Relaxed structures from a DFT study of SiHCl adsorbed on Si-terminated tetragonal MoSi2(112)

They can include metastable forms and reference structures, such as a clean host or a free molecule. Learned potentials proposed many of the starting structures, and made any amorphous part.

A slab (ClHMo24Si61), relaxed in rev-vdW-DF2 with the first 48 atoms held:
87
Lattice="12.8556 0 0 -3.222 9.6417 0 0 0 25" pbc="T T F"
Si 3.178 3.18 6
Si 9.606 3.18 6
Si -0.039 6.394 6
Si 6.389 6.394 6
Si 3.172 9.608 6
Si 9.6 9.608 6
Si 5.609 2.397 6.673
Si 12.036 2.397 6.673
Si 2.392 5.611 6.673
Si 8.82 5.611 6.673
Si -0.825 8.825 6.673
Si 5.603 8.825 6.673
Mo 1.581 1.583 7.321
Mo 8.009 1.583 7.321
Mo 4.793 4.797 7.321
Mo 11.22 4.797 7.321
Mo 1.576 8.011 7.321
Mo 8.004 8.011 7.321
Si 3.982 0.769 7.968
Si 10.41 0.769 7.968
Si 0.765 3.983 7.968
Si 7.193 3.983 7.968
Si 3.977 7.197 7.968
Si 10.404 7.197 7.968
Si 3.196 3.199 8.641
Si 9.624 3.199 8.641
Si -0.02 6.413 8.641
Si 6.407 6.413 8.641
Si 3.191 9.627 8.641
Si 9.619 9.627 8.641
Mo 5.597 2.385 9.289
Mo 12.024 2.385 9.289
Mo 2.38 5.599 9.289
Mo 8.808 5.599 9.289
Mo -0.836 8.813 9.289
Mo 5.591 8.813 9.289
Si 1.57 1.571 9.937
Si 7.997 1.571 9.937
Si 4.781 4.785 9.937
Si 11.209 4.785 9.937
Si 1.564 7.999 9.937
Si 7.992 7.999 9.937
Si 4 0.787 10.609
Si 10.428 0.787 10.609
Si 0.784 4.001 10.609
Si 7.212 4.001 10.609
Si 3.995 7.215 10.609
Si 10.423 7.215 10.609
Mo 3.189 3.188 11.278
Mo 9.618 3.187 11.263
Mo -0.029 6.4 11.259
Mo 6.398 6.399 11.261
Mo 3.181 9.615 11.265
Mo 9.611 9.623 11.27
Si 2.372 5.629 11.846
Si 8.823 5.615 11.85
Si 5.601 8.828 11.848
Si 5.606 2.398 11.853
Si 12.043 2.401 11.905
Si -0.824 8.833 11.856
Si 1.572 1.577 12.735
Si 8.02 1.564 12.724
Si 4.837 4.781 12.681
Si 11.228 4.771 12.723
Si 1.597 7.995 12.727
Si 8.011 7.985 12.727
Mo 4.024 0.804 13.175
Mo 10.436 0.796 13.155
Mo 7.239 4.024 13.173
Mo 0.818 4.053 13.207
Mo -2.404 7.23 13.173
Mo 4.036 7.25 13.172
Si 0.01 6.363 13.839
Si 3.203 3.089 13.886
Si 9.655 3.136 13.86
Si 6.441 6.359 13.863
Si 9.653 9.534 13.853
Si 3.213 9.562 13.867
Si 5.886 2.264 14.323
Si 2.813 5.413 14.27
Si 9.059 5.5 14.332
Si -0.546 8.684 14.346
Si 5.853 8.722 14.326
Si -0.631 2.101 14.467
Si 0.162 3.867 15.67
H -0.901 4.663 16.355
Cl 1.615 3.532 17.147

A slab (ClHMo24Si61), relaxed in rev-vdW-DF2 with the first 48 atoms held:
87
Lattice="12.8556 0 0 -3.222 9.6417 0 0 0 25" pbc="T T F"
Si 3.178 3.18 6
Si 9.606 3.18 6
Si -0.039 6.394 6
Si 6.389 6.394 6
Si 3.172 9.608 6
Si 9.6 9.608 6
Si 5.609 2.397 6.673
Si 12.036 2.397 6.673
Si 2.392 5.611 6.673
Si 8.82 5.611 6.673
Si -0.825 8.825 6.673
Si 5.603 8.825 6.673
Mo 1.581 1.583 7.321
Mo 8.009 1.583 7.321
Mo 4.793 4.797 7.321
Mo 11.22 4.797 7.321
Mo 1.576 8.011 7.321
Mo 8.004 8.011 7.321
Si 3.982 0.769 7.968
Si 10.41 0.769 7.968
Si 0.765 3.983 7.968
Si 7.193 3.983 7.968
Si 3.977 7.197 7.968
Si 10.404 7.197 7.968
Si 3.196 3.199 8.641
Si 9.624 3.199 8.641
Si -0.02 6.413 8.641
Si 6.407 6.413 8.641
Si 3.191 9.627 8.641
Si 9.619 9.627 8.641
Mo 5.597 2.385 9.289
Mo 12.024 2.385 9.289
Mo 2.38 5.599 9.289
Mo 8.808 5.599 9.289
Mo -0.836 8.813 9.289
Mo 5.591 8.813 9.289
Si 1.57 1.571 9.937
Si 7.997 1.571 9.937
Si 4.781 4.785 9.937
Si 11.209 4.785 9.937
Si 1.564 7.999 9.937
Si 7.992 7.999 9.937
Si 4 0.787 10.609
Si 10.428 0.787 10.609
Si 0.784 4.001 10.609
Si 7.212 4.001 10.609
Si 3.995 7.215 10.609
Si 10.423 7.215 10.609
Mo 3.19 3.187 11.264
Mo 9.617 3.189 11.278
Mo -0.03 6.399 11.261
Mo 6.399 6.4 11.259
Mo 3.183 9.623 11.27
Mo 9.609 9.615 11.265
Si 2.396 5.615 11.85
Si 8.8 5.629 11.846
Si -0.827 8.828 11.847
Si 5.615 2.402 11.905
Si 12.034 2.398 11.853
Si 5.603 8.833 11.856
Si 1.592 1.564 12.724
Si 8 1.576 12.737
Si -1.591 4.782 12.681
Si 4.801 4.771 12.725
Si 1.583 7.985 12.728
Si 8.025 7.995 12.727
Mo 4.008 0.796 13.155
Mo 10.451 0.804 13.175
Mo 0.811 4.024 13.174
Mo 7.247 4.052 13.209
Mo 4.024 7.23 13.173
Mo -2.392 7.25 13.172
Si 6.438 6.363 13.839
Si 3.226 3.136 13.86
Si 9.633 3.09 13.885
Si 0.013 6.36 13.863
Si 3.225 9.535 13.852
Si 9.641 9.562 13.866
Si -0.542 2.263 14.324
Si 9.238 5.415 14.271
Si 2.629 5.502 14.332
Si -0.575 8.722 14.326
Si 5.882 8.683 14.346
Si 5.791 2.102 14.467
Si 6.617 3.845 15.678
H 5.578 4.653 16.386
Cl 8.078 3.453 17.135

A slab (ClHMo24Si61), relaxed in rev-vdW-DF2 with the first 48 atoms held:
87
Lattice="12.8556 0 0 -3.222 9.6417 0 0 0 25" pbc="T T F"
Si 3.178 3.18 6
Si 9.606 3.18 6
Si -0.039 6.394 6
Si 6.389 6.394 6
Si 3.172 9.608 6
Si 9.6 9.608 6
Si 5.609 2.397 6.673
Si 12.036 2.397 6.673
Si 2.392 5.611 6.673
Si 8.82 5.611 6.673
Si -0.825 8.825 6.673
Si 5.603 8.825 6.673
Mo 1.581 1.583 7.321
Mo 8.009 1.583 7.321
Mo 4.793 4.797 7.321
Mo 11.22 4.797 7.321
Mo 1.576 8.011 7.321
Mo 8.004 8.011 7.321
Si 3.982 0.769 7.968
Si 10.41 0.769 7.968
Si 0.765 3.983 7.968
Si 7.193 3.983 7.968
Si 3.977 7.197 7.968
Si 10.404 7.197 7.968
Si 3.196 3.199 8.641
Si 9.624 3.199 8.641
Si -0.02 6.413 8.641
Si 6.407 6.413 8.641
Si 3.191 9.627 8.641
Si 9.619 9.627 8.641
Mo 5.597 2.385 9.289
Mo 12.024 2.385 9.289
Mo 2.38 5.599 9.289
Mo 8.808 5.599 9.289
Mo -0.836 8.813 9.289
Mo 5.591 8.813 9.289
Si 1.57 1.571 9.937
Si 7.997 1.571 9.937
Si 4.781 4.785 9.937
Si 11.209 4.785 9.937
Si 1.564 7.999 9.937
Si 7.992 7.999 9.937
Si 4 0.787 10.609
Si 10.428 0.787 10.609
Si 0.784 4.001 10.609
Si 7.212 4.001 10.609
Si 3.995 7.215 10.609
Si 10.423 7.215 10.609
Mo 3.193 3.184 11.255
Mo 9.633 3.203 11.321
Mo -0.03 6.406 11.264
Mo 6.392 6.407 11.258
Mo 3.175 9.62 11.264
Mo 9.622 9.617 11.275
Si 2.397 5.616 11.842
Si 5.609 2.394 11.852
Si 12.024 2.405 11.918
Si 8.83 5.607 11.851
Si -0.829 8.822 11.85
Si 5.6 8.825 11.857
Si 1.612 1.581 12.662
Si 7.981 1.569 12.723
Si 4.78 4.793 12.718
Si 11.245 4.811 12.7
Si 1.574 8 12.714
Si 7.969 8.012 12.708
Mo 10.433 0.782 13.147
Mo 0.831 4.014 13.142
Mo 4.012 0.808 13.176
Mo 7.217 4.03 13.161
Mo -2.415 7.234 13.171
Mo 4.008 7.24 13.181
Si 3.184 3.187 13.853
Si 9.499 3.156 13.894
Si -0.026 6.348 13.871
Si 6.337 6.436 13.854
Si 3.154 9.637 13.866
Si 9.592 9.552 13.858
Si 5.598 2.523 14.342
Si 2.446 5.633 14.317
Si 8.669 5.87 14.311
Si -0.636 8.731 14.328
Si -0.437 2.203 14.417
Si 5.556 9.011 14.353
Si 10.795 3.014 15.85
H 10.058 2.088 16.762
Cl 11.168 4.742 16.976

A slab (ClHMo24Si61), relaxed in rev-vdW-DF2 with the first 48 atoms held:
87
Lattice="12.8556 0 0 -3.222 9.6417 0 0 0 25" pbc="T T F"
Si 3.178 3.18 6
Si 9.606 3.18 6
Si -0.039 6.394 6
Si 6.389 6.394 6
Si 3.172 9.608 6
Si 9.6 9.608 6
Si 5.609 2.397 6.673
Si 12.036 2.397 6.673
Si 2.392 5.611 6.673
Si 8.82 5.611 6.673
Si -0.825 8.825 6.673
Si 5.603 8.825 6.673
Mo 1.581 1.583 7.321
Mo 8.009 1.583 7.321
Mo 4.793 4.797 7.321
Mo 11.22 4.797 7.321
Mo 1.576 8.011 7.321
Mo 8.004 8.011 7.321
Si 3.982 0.769 7.968
Si 10.41 0.769 7.968
Si 0.765 3.983 7.968
Si 7.193 3.983 7.968
Si 3.977 7.197 7.968
Si 10.404 7.197 7.968
Si 3.196 3.199 8.641
Si 9.624 3.199 8.641
Si -0.02 6.413 8.641
Si 6.407 6.413 8.641
Si 3.191 9.627 8.641
Si 9.619 9.627 8.641
Mo 5.597 2.385 9.289
Mo 12.024 2.385 9.289
Mo 2.38 5.599 9.289
Mo 8.808 5.599 9.289
Mo -0.836 8.813 9.289
Mo 5.591 8.813 9.289
Si 1.57 1.571 9.937
Si 7.997 1.571 9.937
Si 4.781 4.785 9.937
Si 11.209 4.785 9.937
Si 1.564 7.999 9.937
Si 7.992 7.999 9.937
Si 4 0.787 10.609
Si 10.428 0.787 10.609
Si 0.784 4.001 10.609
Si 7.212 4.001 10.609
Si 3.995 7.215 10.609
Si 10.423 7.215 10.609
Mo 3.187 3.186 11.262
Mo 9.617 3.185 11.258
Mo -0.03 6.401 11.266
Mo 6.398 6.41 11.264
Mo 3.185 9.614 11.265
Mo 9.611 9.618 11.278
Si 5.614 2.4 11.85
Si 2.389 5.614 11.848
Si 12.02 2.412 11.855
Si 8.819 5.619 11.854
Si -0.828 8.828 11.853
Si 5.612 8.832 11.901
Si 1.623 1.574 12.683
Si 8.023 1.555 12.741
Si 4.803 4.775 12.728
Si 11.239 4.779 12.725
Si 1.588 7.992 12.724
Si 7.996 8 12.735
Mo 4.028 0.811 13.174
Mo 10.47 0.831 13.212
Mo 0.823 4.035 13.175
Mo 7.238 4.02 13.167
Mo -2.409 7.231 13.175
Mo 4.003 7.226 13.158
Si 9.649 3.148 13.837
Si 6.444 6.337 13.847
Si 3.23 3.145 13.864
Si -0.001 6.345 13.867
Si 9.64 9.528 13.874
Si 3.221 9.574 13.861
Si -0.429 2.212 14.297
Si 5.848 2.296 14.332
Si 2.644 5.504 14.325
Si 9.094 5.468 14.342
Si -0.534 8.684 14.323
Si 5.749 8.566 14.464
Si 10.099 0.454 15.725
H 7.909 9.553 16.663
Cl 8.922 1.728 16.902

A slab (ClHMo24Si61), relaxed in rev-vdW-DF2 with the first 48 atoms held:
87
Lattice="12.8556 0 0 -3.222 9.6417 0 0 0 25" pbc="T T F"
Si 3.178 3.18 6
Si 9.606 3.18 6
Si -0.039 6.394 6
Si 6.389 6.394 6
Si 3.172 9.608 6
Si 9.6 9.608 6
Si 5.609 2.397 6.673
Si 12.036 2.397 6.673
Si 2.392 5.611 6.673
Si 8.82 5.611 6.673
Si -0.825 8.825 6.673
Si 5.603 8.825 6.673
Mo 1.581 1.583 7.321
Mo 8.009 1.583 7.321
Mo 4.793 4.797 7.321
Mo 11.22 4.797 7.321
Mo 1.576 8.011 7.321
Mo 8.004 8.011 7.321
Si 3.982 0.769 7.968
Si 10.41 0.769 7.968
Si 0.765 3.983 7.968
Si 7.193 3.983 7.968
Si 3.977 7.197 7.968
Si 10.404 7.197 7.968
Si 3.196 3.199 8.641
Si 9.624 3.199 8.641
Si -0.02 6.413 8.641
Si 6.407 6.413 8.641
Si 3.191 9.627 8.641
Si 9.619 9.627 8.641
Mo 5.597 2.385 9.289
Mo 12.024 2.385 9.289
Mo 2.38 5.599 9.289
Mo 8.808 5.599 9.289
Mo -0.836 8.813 9.289
Mo 5.591 8.813 9.289
Si 1.57 1.571 9.937
Si 7.997 1.571 9.937
Si 4.781 4.785 9.937
Si 11.209 4.785 9.937
Si 1.564 7.999 9.937
Si 7.992 7.999 9.937
Si 4 0.787 10.609
Si 10.428 0.787 10.609
Si 0.784 4.001 10.609
Si 7.212 4.001 10.609
Si 3.995 7.215 10.609
Si 10.423 7.215 10.609
Mo 3.193 3.188 11.258
Mo 9.621 3.177 11.267
Mo -0.029 6.402 11.265
Mo 6.4 6.41 11.268
Mo 3.177 9.617 11.261
Mo 9.607 9.62 11.266
Si 2.395 5.619 11.842
Si -0.826 8.822 11.849
Si 5.588 8.844 11.819
Si 5.606 2.404 11.851
Si 12.033 2.391 11.937
Si 8.826 5.61 11.854
Si 1.615 1.596 12.648
Si 8 1.572 12.737
Si 4.794 4.782 12.74
Si 11.242 4.774 12.732
Si 1.579 7.991 12.736
Si 8.026 7.996 12.724
Mo 4.012 0.808 13.171
Mo 10.434 0.807 13.227
Mo 0.823 4.015 13.163
Mo 7.23 4.021 13.164
Mo -2.405 7.235 13.174
Mo 4.008 7.237 13.177
Si 9.62 3.169 13.84
Si 9.641 9.576 13.841
Si 3.215 3.148 13.863
Si -0.006 6.339 13.872
Si 6.448 6.343 13.867
Si 3.2 9.598 13.859
Si 5.818 8.671 14.246
Si 5.783 2.335 14.338
Si 2.568 5.523 14.303
Si 9.036 5.524 14.347
Si -0.583 8.701 14.323
Si -0.359 2.247 14.564
Si 10.756 1.254 15.736
H 9.832 2.034 16.62
Cl 8.173 9.301 16.976
